Relaxed point defects in YMg14Sc (Amm2)

Each is one defect in a periodic cell, named by the atoms that it adds and removes. Nearby atoms may have rearranged, and its site needn't be the most stable one. Unless it was free, the lattice is the bulk crystal's, which may come from another functional.

One interstitial H atom (HMg28Sc2Y2), relaxed in r2SCAN with the lattice free:
33
Lattice="0.0219 -3.0966 11.2152 5.073 9.5752 -11.1223 -0.0715 19.172 -22.2585" pbc="T T T"
Mg 5.004 25.55 -27.838
Sc 2.478 22.234 -24.046
Mg 4.986 22.552 -22.115
Mg 2.497 20.881 -21.205
Mg 5.041 17.592 -19.452
Mg -0.058 17.592 -19.442
Mg 5.029 20.869 -19.335
Mg 2.481 19.21 -18.583
Mg 2.487 15.97 -18.481
Mg 5.042 15.951 -16.724
Mg 5.033 19.198 -16.653
Mg 2.495 14.283 -15.786
Mg 2.471 17.566 -15.784
Mg 5.02 17.59 -14.05
Mg -0.041 14.33 -13.947
Mg 5.043 14.316 -13.922
Mg 2.514 15.911 -13.069
Sc 2.435 12.577 -12.846
H 1.248 11.567 -11.579
Y 5.057 9.691 -11.192
Y 0.048 9.794 -11.243
Mg 5.055 12.923 -11.042
Mg 2.534 14.494 -10.109
Mg 2.565 11.342 -9.998
Mg 2.531 9.623 -7.461
Mg 2.531 6.38 -7.358
Mg 5.076 9.611 -5.505
Mg 2.525 4.686 -4.672
Mg 2.522 7.998 -4.657
Mg 5.077 8.037 -2.837
Mg 2.565 6.284 -2.018
Mg 2.523 4.863 1.024
Mg 0.027 1.718 2.9
